Relaxed surfaces of Ti8CN2 (C2/m)

Miller indices refer to the conventional cell with roughly a = 9.5 Å, b = 7.1 Å, c = 4.5 Å, beta = 90.8°. A slab's termination, or an adsorbate's site, needn't be the most stable one. Unless it was free, the lattice is the bulk crystal's, which may come from another functional.

A (001) slab (3 C, 6 N and 24 Ti atoms), relaxed in r2SCAN:
33
Lattice="5.8898 0 0 -1.6934 5.6411 0 0 0 26.0918" pbc="T T F"
Ti 4.569 0.982 7.302
N 2.936 2.198 7.38
Ti 1.732 0.56 7.49
Ti 4.158 3.821 7.49
Ti 1.312 3.406 7.685
C -1.677 5.629 8.44
Ti 0.088 1.76 9.583
Ti 2.536 5.051 9.583
Ti 2.988 2.158 9.689
Ti -0.34 4.635 9.729
N 1.295 3.418 9.759
Ti 4.631 0.936 11.849
N 3.015 2.139 11.921
Ti 1.35 3.377 11.911
Ti 1.764 0.526 11.969
Ti 4.2 3.801 11.969
C -1.607 5.577 13.046
Ti 0.17 1.711 14.123
Ti 2.606 4.986 14.123
Ti 3.02 2.135 14.181
N 1.355 3.373 14.171
Ti -0.261 4.575 14.243
N 3.075 2.094 16.332
Ti 4.71 0.877 16.363
Ti 1.382 3.354 16.402
Ti 1.834 0.461 16.509
Ti 4.282 3.752 16.509
C -1.536 5.524 17.652
Ti 3.058 2.106 18.407
Ti 0.212 1.691 18.602
Ti 2.638 4.952 18.602
N 1.435 3.314 18.712
Ti -0.199 4.53 18.79

A (100) slab (3 C, 6 N and 24 Ti atoms), relaxed in r2SCAN:
33
Lattice="4.516 0 0 0 7.0308 0 0 0 27.4992" pbc="T T F"
Ti 3.356 0 7.396
N 1.129 3.515 7.904
Ti 1.106 1.539 8.068
Ti 3.413 3.515 8.123
Ti 1.106 5.492 8.068
C 4.512 0 8.978
Ti 3.426 1.481 9.995
Ti 3.426 5.55 9.995
Ti 1.126 3.515 10.095
N 3.38 3.515 10.106
Ti 1.188 0 10.682
Ti 3.355 3.515 12.094
N 1.174 0 12.697
Ti 3.43 0 12.732
Ti 1.127 2.044 12.74
Ti 1.127 4.987 12.74
C 0.057 3.515 13.75
Ti 1.199 0 14.767
N 3.456 0 14.802
Ti 3.503 2.044 14.759
Ti 3.503 4.987 14.759
Ti 1.274 3.515 15.405
Ti 3.441 0 16.817
N 1.25 3.515 17.393
Ti 3.503 3.515 17.404
Ti 1.203 1.481 17.504
Ti 1.203 5.55 17.504
C 0.117 0 18.522
Ti 3.523 1.539 19.431
Ti 1.217 3.515 19.376
Ti 3.523 5.492 19.431
N 3.5 3.515 19.595
Ti 1.274 0 20.103

A (010) slab (3 C, 6 N and 24 Ti atoms), relaxed in r2SCAN:
33
Lattice="4.516 0 0 0.1133 9.4507 0 0 0 24.6685" pbc="T T F"
Ti 3.417 0.879 7.387
Ti 1.212 8.572 7.387
C 0 0 8.806
Ti 1.186 1.764 8.779
N 1.199 3.73 8.769
N 3.43 5.721 8.769
Ti 3.443 7.686 8.779
Ti 3.445 3.751 8.941
Ti 1.184 5.7 8.941
Ti 3.421 1.018 10.275
Ti 1.208 8.433 10.275
Ti 1.112 3.712 10.877
Ti 3.517 5.739 10.877
Ti 1.13 1.016 12.334
N 3.395 1.055 12.334
Ti 3.357 3.065 12.334
C 0.057 4.725 12.334
Ti 1.273 6.385 12.334
N 1.234 8.396 12.334
Ti 3.5 8.435 12.334
Ti 1.112 3.712 13.791
Ti 3.517 5.739 13.791
Ti 3.421 1.018 14.394
Ti 1.208 8.433 14.394
Ti 3.445 3.751 15.727
Ti 1.184 5.7 15.727
C 0 0 15.863
Ti 1.186 1.764 15.889
N 1.199 3.73 15.899
N 3.43 5.721 15.899
Ti 3.443 7.686 15.889
Ti 3.417 0.879 17.282
Ti 1.212 8.572 17.282
